Relaxed structures from a DFT study of SiI2N(C(CH3)(NCH3))(CH3) adsorbed on Si-terminated CoSi2(111)

They can include metastable forms and reference structures, such as a clean host or a free molecule. Learned potentials proposed many of the starting structures, and made any amorphous part.

A slab (C4Co36H9I2N2Si73), relaxed in rev-vdW-DF2 with the first 54 atoms held:
126
Lattice="11.3475 0 0 -5.6737 9.8272 0 0 0 27.5" pbc="T T F"
Si 0 2.184 6
Si 3.783 2.184 6
Si 7.565 2.184 6
Si -1.891 5.46 6
Si 1.891 5.46 6
Si 5.674 5.46 6
Si -3.782 8.735 6
Si 0 8.735 6
Si 3.783 8.735 6
Co 1.891 1.092 6.772
Co 5.674 1.092 6.772
Co 9.456 1.092 6.772
Co 0 4.368 6.772
Co 3.783 4.368 6.772
Co 7.565 4.368 6.772
Co -1.891 7.643 6.772
Co 1.891 7.643 6.772
Co 5.674 7.643 6.772
Si 0 0 7.544
Si 3.783 0 7.544
Si 7.565 0 7.544
Si -1.891 3.276 7.544
Si 1.891 3.276 7.544
Si 5.674 3.276 7.544
Si -3.783 6.552 7.544
Si 0 6.552 7.544
Si 3.783 6.552 7.544
Si 1.891 1.092 9.088
Si 5.674 1.092 9.088
Si 9.456 1.092 9.088
Si 0 4.368 9.088
Si 3.783 4.368 9.088
Si 7.565 4.368 9.088
Si -1.891 7.643 9.088
Si 1.891 7.643 9.088
Si 5.674 7.643 9.088
Co 0 0 9.861
Co 3.783 0 9.861
Co 7.565 0 9.861
Co -1.891 3.276 9.861
Co 1.891 3.276 9.861
Co 5.674 3.276 9.861
Co -3.783 6.552 9.861
Co 0 6.552 9.861
Co 3.783 6.552 9.861
Si 0 2.184 10.633
Si 3.783 2.184 10.633
Si 7.565 2.184 10.633
Si -1.891 5.46 10.633
Si 1.891 5.46 10.633
Si 5.674 5.46 10.633
Si -3.782 8.735 10.633
Si 0 8.735 10.633
Si 3.783 8.735 10.633
Si 3.807 0.006 12.192
Si -1.863 3.265 12.186
Si 1.916 3.263 12.187
Si 5.7 3.267 12.187
Si 0.038 6.524 12.195
Si 3.804 6.528 12.185
Si 7.573 6.527 12.196
Si -5.647 9.805 12.187
Si 1.921 9.806 12.186
Co 0.022 2.165 12.926
Co 7.595 2.171 12.921
Co -1.871 5.449 12.937
Co -3.754 8.721 12.932
Co 0.022 8.717 12.918
Co 3.807 8.711 12.939
Co 3.806 2.206 12.96
Co 1.929 5.428 12.969
Co 5.673 5.434 12.974
Si 1.911 1.085 13.695
Si 5.693 1.081 13.671
Si 9.476 1.075 13.687
Si 0.019 4.354 13.701
Si 7.579 4.357 13.704
Si -1.869 7.634 13.707
Si 1.913 7.626 13.698
Si 5.691 7.63 13.698
Si 3.798 4.372 13.81
Si -0.003 2.17 15.226
Si 7.601 2.176 15.216
Si -3.757 8.734 15.239
Si 0.019 8.72 15.225
Si 3.791 2.216 15.273
Si 1.919 5.445 15.298
Si -1.881 5.452 15.251
Si 5.653 5.46 15.307
Si 3.804 8.723 15.261
Co 1.913 1.099 15.992
Co 5.678 1.091 15.951
Co 9.466 1.088 15.99
Co 0.005 4.358 15.996
Co 7.567 4.359 16.003
Co -1.868 7.643 16.023
Co 1.912 7.631 15.991
Co 5.697 7.643 15.986
Co 3.782 4.395 16.31
Si 7.552 0.01 16.614
Si 5.739 3.224 16.642
Si 0.025 0.013 16.652
Si 3.795 -0.001 16.656
Si 1.825 3.233 16.685
Si -1.887 3.271 16.69
Si -3.759 6.556 16.659
Si 0.019 6.557 16.681
Si 3.768 6.647 16.886
Si 3.859 4.223 18.52
N 4.069 7.1 18.698
H 3.918 9.234 18.819
H 2.394 8.311 18.952
C 3.456 8.32 19.231
N 5.227 5.206 19.305
C 5.052 6.527 19.409
H 6.54 3.576 19.508
H 7.322 5.159 19.611
I 4.123 1.993 19.757
C 6.424 4.593 19.895
I 1.816 5.008 19.893
H 6.986 7.244 19.901
C 5.957 7.335 20.286
H 3.519 8.333 20.327
H 5.696 8.396 20.271
H 6.338 4.541 20.992
H 5.959 6.966 21.323

A slab (C4Co36H9I2N2Si73), relaxed in rev-vdW-DF2 with the first 54 atoms held:
126
Lattice="11.3475 0 0 -5.6737 9.8272 0 0 0 27.5" pbc="T T F"
Si 0 2.184 6
Si 3.783 2.184 6
Si 7.565 2.184 6
Si -1.891 5.46 6
Si 1.891 5.46 6
Si 5.674 5.46 6
Si -3.782 8.735 6
Si 0 8.735 6
Si 3.783 8.735 6
Co 1.891 1.092 6.772
Co 5.674 1.092 6.772
Co 9.456 1.092 6.772
Co 0 4.368 6.772
Co 3.783 4.368 6.772
Co 7.565 4.368 6.772
Co -1.891 7.643 6.772
Co 1.891 7.643 6.772
Co 5.674 7.643 6.772
Si 0 0 7.544
Si 3.783 0 7.544
Si 7.565 0 7.544
Si -1.891 3.276 7.544
Si 1.891 3.276 7.544
Si 5.674 3.276 7.544
Si -3.783 6.552 7.544
Si 0 6.552 7.544
Si 3.783 6.552 7.544
Si 1.891 1.092 9.088
Si 5.674 1.092 9.088
Si 9.456 1.092 9.088
Si 0 4.368 9.088
Si 3.783 4.368 9.088
Si 7.565 4.368 9.088
Si -1.891 7.643 9.088
Si 1.891 7.643 9.088
Si 5.674 7.643 9.088
Co 0 0 9.861
Co 3.783 0 9.861
Co 7.565 0 9.861
Co -1.891 3.276 9.861
Co 1.891 3.276 9.861
Co 5.674 3.276 9.861
Co -3.783 6.552 9.861
Co 0 6.552 9.861
Co 3.783 6.552 9.861
Si 0 2.184 10.633
Si 3.783 2.184 10.633
Si 7.565 2.184 10.633
Si -1.891 5.46 10.633
Si 1.891 5.46 10.633
Si 5.674 5.46 10.633
Si -3.782 8.735 10.633
Si 0 8.735 10.633
Si 3.783 8.735 10.633
Si -1.871 3.268 12.178
Si 1.91 3.266 12.18
Si 5.694 3.288 12.189
Si 0.03 6.529 12.189
Si 3.802 6.538 12.185
Si 7.564 6.532 12.195
Si -5.657 9.808 12.186
Si -1.891 9.822 12.195
Si 1.926 9.806 12.188
Co 0.016 2.172 12.916
Co 3.8 2.201 12.949
Co 7.589 2.175 12.918
Co -1.876 5.45 12.925
Co 0.017 8.721 12.91
Co 1.924 5.433 12.95
Co 5.669 5.464 13
Co -3.789 8.709 12.965
Co 3.82 8.709 12.963
Si 1.902 1.088 13.688
Si 5.689 1.083 13.663
Si 9.474 1.08 13.689
Si 0.011 4.356 13.693
Si 7.577 4.361 13.7
Si -1.877 7.634 13.698
Si 1.908 7.628 13.69
Si 3.792 4.369 13.787
Si 5.682 7.634 13.809
Si -0.008 2.188 15.205
Si 7.601 2.178 15.208
Si -1.871 5.447 15.224
Si 1.873 5.431 15.249
Si 0.014 8.722 15.21
Si 3.787 2.216 15.255
Si 5.643 5.476 15.317
Si -3.792 8.722 15.277
Si 3.798 8.726 15.268
Co 5.673 1.091 15.946
Co 1.918 1.101 15.98
Co 9.461 1.085 15.997
Co -0.006 4.357 16.005
Co 7.557 4.367 16.001
Co -1.87 7.65 16.008
Co 1.899 7.627 15.983
Co 5.674 7.649 16.234
Co 3.769 4.387 16.268
Si 3.802 0.003 16.648
Si 7.532 0.008 16.614
Si 0.039 0.104 16.642
Si 5.736 3.213 16.624
Si -3.688 6.527 16.632
Si 1.815 3.23 16.686
Si 9.453 3.272 16.695
Si 0.004 6.554 16.681
Si 3.673 6.572 16.783
N 4.655 7.238 18.229
H 3.287 8.823 18.439
Si 3.909 4.324 18.465
C 5.588 6.516 18.962
C 4.128 8.394 18.995
N 5.455 5.208 19.114
H 4.884 9.179 19.134
H -4.584 8.286 19.315
H 7.501 4.737 19.394
H 6.371 3.408 19.705
H -3.733 6.772 19.664
C 6.641 7.275 19.717
I 3.933 2.136 19.792
C 6.523 4.483 19.826
I 2.117 5.464 19.92
H 3.756 8.042 19.968
H 6.359 7.336 20.784
H 6.499 4.724 20.899

A slab (C4Co36H9I2N2Si73), relaxed in rev-vdW-DF2 with the first 54 atoms held:
126
Lattice="11.3475 0 0 -5.6737 9.8272 0 0 0 27.5" pbc="T T F"
Si 0 2.184 6
Si 3.783 2.184 6
Si 7.565 2.184 6
Si -1.891 5.46 6
Si 1.891 5.46 6
Si 5.674 5.46 6
Si -3.782 8.735 6
Si 0 8.735 6
Si 3.783 8.735 6
Co 1.891 1.092 6.772
Co 5.674 1.092 6.772
Co 9.456 1.092 6.772
Co 0 4.368 6.772
Co 3.783 4.368 6.772
Co 7.565 4.368 6.772
Co -1.891 7.643 6.772
Co 1.891 7.643 6.772
Co 5.674 7.643 6.772
Si 0 0 7.544
Si 3.783 0 7.544
Si 7.565 0 7.544
Si -1.891 3.276 7.544
Si 1.891 3.276 7.544
Si 5.674 3.276 7.544
Si -3.783 6.552 7.544
Si 0 6.552 7.544
Si 3.783 6.552 7.544
Si 1.891 1.092 9.088
Si 5.674 1.092 9.088
Si 9.456 1.092 9.088
Si 0 4.368 9.088
Si 3.783 4.368 9.088
Si 7.565 4.368 9.088
Si -1.891 7.643 9.088
Si 1.891 7.643 9.088
Si 5.674 7.643 9.088
Co 0 0 9.861
Co 3.783 0 9.861
Co 7.565 0 9.861
Co -1.891 3.276 9.861
Co 1.891 3.276 9.861
Co 5.674 3.276 9.861
Co -3.783 6.552 9.861
Co 0 6.552 9.861
Co 3.783 6.552 9.861
Si 0 2.184 10.633
Si 3.783 2.184 10.633
Si 7.565 2.184 10.633
Si -1.891 5.46 10.633
Si 1.891 5.46 10.633
Si 5.674 5.46 10.633
Si -3.782 8.735 10.633
Si 0 8.735 10.633
Si 3.783 8.735 10.633
Si 0.027 0.01 12.192
Si -1.865 3.258 12.188
Si 1.9 3.26 12.19
Si 5.71 3.252 12.193
Si -3.76 6.525 12.192
Si 0.025 6.523 12.19
Si 3.813 6.541 12.192
Si -1.868 9.817 12.183
Si 1.924 9.813 12.186
Co 3.796 2.175 12.925
Co -1.874 5.435 12.949
Co 1.923 5.445 12.935
Co 5.694 5.429 12.944
Co -3.758 8.724 12.919
Co 0.02 8.719 12.91
Co 3.816 8.738 12.94
Co 0.008 2.184 12.992
Co 7.604 2.158 12.96
Si 1.902 1.082 13.708
Si 5.69 1.083 13.681
Si 3.795 4.345 13.731
Si 7.591 4.343 13.722
Si 0.021 4.375 13.746
Si -1.876 7.627 13.689
Si 1.913 7.64 13.691
Si 5.697 7.627 13.673
Si 9.479 1.081 13.779
Si 3.801 2.154 15.224
Si 1.94 5.457 15.231
Si -3.752 8.727 15.217
Si -0.004 8.742 15.194
Si 3.814 8.729 15.248
Si 7.585 2.143 15.282
Si -0.011 2.225 15.306
Si -1.852 5.44 15.271
Si 5.693 5.391 15.26
Co 1.883 1.093 16.013
Co 5.675 1.075 15.973
Co 7.624 4.321 16.032
Co -1.9 7.643 15.995
Co 1.926 7.648 15.992
Co 5.704 7.6 15.953
Co 3.746 4.313 16.066
Co 0.072 4.491 16.087
Co 9.457 1.045 16.202
Si 3.811 6.538 16.636
Si 0.005 6.698 16.62
Si -5.605 9.763 16.627
Si 5.686 3.27 16.697
Si 7.574 6.532 16.672
Si -1.901 9.823 16.683
Si 1.825 9.778 16.69
Si -1.838 3.273 16.798
Si 1.867 3.181 16.86
N 0.63 3.998 18
Si 9.593 0.991 18.456
C -0.723 3.452 18.471
H 2.228 5.278 18.515
C 1.272 4.944 18.941
H -1.566 5.433 18.878
N -0.599 2.141 19.079
H 0.652 5.836 19.118
C -1.442 4.458 19.376
H 8.903 4.063 19.595
I 7.333 1.382 19.725
I 4.505 8.63 19.651
H 1.479 4.454 19.904
H 1.299 2.195 20.005
C 0.239 2.033 20.268
H -0.926 4.62 20.334
H 0.157 1.026 20.691
H -0.053 2.756 21.049

A slab (C4Co36H9I2N2Si73), relaxed in rev-vdW-DF2 with the first 54 atoms held:
126
Lattice="11.3475 0 0 -5.6737 9.8272 0 0 0 27.5" pbc="T T F"
Si 0 2.184 6
Si 3.783 2.184 6
Si 7.565 2.184 6
Si -1.891 5.46 6
Si 1.891 5.46 6
Si 5.674 5.46 6
Si -3.782 8.735 6
Si 0 8.735 6
Si 3.783 8.735 6
Co 1.891 1.092 6.772
Co 5.674 1.092 6.772
Co 9.456 1.092 6.772
Co 0 4.368 6.772
Co 3.783 4.368 6.772
Co 7.565 4.368 6.772
Co -1.891 7.643 6.772
Co 1.891 7.643 6.772
Co 5.674 7.643 6.772
Si 0 0 7.544
Si 3.783 0 7.544
Si 7.565 0 7.544
Si -1.891 3.276 7.544
Si 1.891 3.276 7.544
Si 5.674 3.276 7.544
Si -3.783 6.552 7.544
Si 0 6.552 7.544
Si 3.783 6.552 7.544
Si 1.891 1.092 9.088
Si 5.674 1.092 9.088
Si 9.456 1.092 9.088
Si 0 4.368 9.088
Si 3.783 4.368 9.088
Si 7.565 4.368 9.088
Si -1.891 7.643 9.088
Si 1.891 7.643 9.088
Si 5.674 7.643 9.088
Co 0 0 9.861
Co 3.783 0 9.861
Co 7.565 0 9.861
Co -1.891 3.276 9.861
Co 1.891 3.276 9.861
Co 5.674 3.276 9.861
Co -3.783 6.552 9.861
Co 0 6.552 9.861
Co 3.783 6.552 9.861
Si 0 2.184 10.633
Si 3.783 2.184 10.633
Si 7.565 2.184 10.633
Si -1.891 5.46 10.633
Si 1.891 5.46 10.633
Si 5.674 5.46 10.633
Si -3.782 8.735 10.633
Si 0 8.735 10.633
Si 3.783 8.735 10.633
Si 1.911 3.248 12.197
Si 5.721 3.23 12.197
Si -1.872 3.251 12.192
Si 0.024 6.541 12.184
Si -3.758 6.551 12.185
Si 3.808 6.556 12.187
Si -5.647 9.821 12.184
Si -1.863 9.819 12.183
Si 1.916 9.813 12.19
Co 3.818 2.164 12.943
Co 5.696 5.432 12.906
Co -1.873 5.451 12.923
Co 1.917 5.452 12.92
Co -3.753 8.74 12.948
Co 0.018 8.725 12.927
Co 7.609 2.137 12.995
Co 0.005 2.162 12.962
Co 3.805 8.752 12.964
Si 5.698 7.629 13.649
Si 1.909 1.096 13.735
Si 7.586 4.348 13.67
Si 0.012 4.357 13.684
Si 3.798 4.353 13.689
Si -1.874 7.637 13.7
Si 1.907 7.643 13.698
Si 5.69 1.064 13.752
Si 9.493 1.076 13.818
Si 3.823 2.155 15.248
Si 5.682 5.412 15.206
Si -1.89 5.48 15.225
Si 1.899 5.477 15.217
Si 0.019 8.697 15.226
Si -3.751 8.761 15.246
Si 7.597 2.101 15.327
Si 0.028 2.161 15.278
Si 3.789 8.735 15.288
Co 7.574 4.315 15.949
Co 5.682 7.586 15.908
Co 3.796 4.349 15.996
Co -0.022 4.374 15.975
Co 1.906 7.638 16.002
Co -1.892 7.654 16.017
Co 5.643 1.025 16.092
Co 1.927 1.19 16.072
Co 9.561 1.061 16.304
Si 1.867 3.4 16.607
Si 7.559 6.501 16.589
Si -1.889 3.34 16.685
Si 5.685 3.264 16.66
Si -0.005 6.548 16.682
Si 3.804 6.53 16.664
Si -5.558 9.66 16.738
Si 1.864 9.786 16.756
Si -1.947 9.743 16.888
N 2.397 0.697 17.989
C 1.057 0.064 18.475
Si 9.927 1.16 18.501
H 3.866 2.126 18.512
H -3.718 7.934 18.725
C 2.982 1.647 18.955
N 0.202 1.015 19.191
H 2.254 2.431 19.217
C -4.325 8.647 19.299
I 9.13 3.424 19.587
H 6.082 8.154 19.59
H 3.306 1.12 19.869
I 2.806 9.368 19.908
H -3.759 8.895 20.212
C 0.362 1.136 20.649
H 1.419 1.19 20.93
H -0.12 2.063 20.988
H -0.101 0.292 21.19
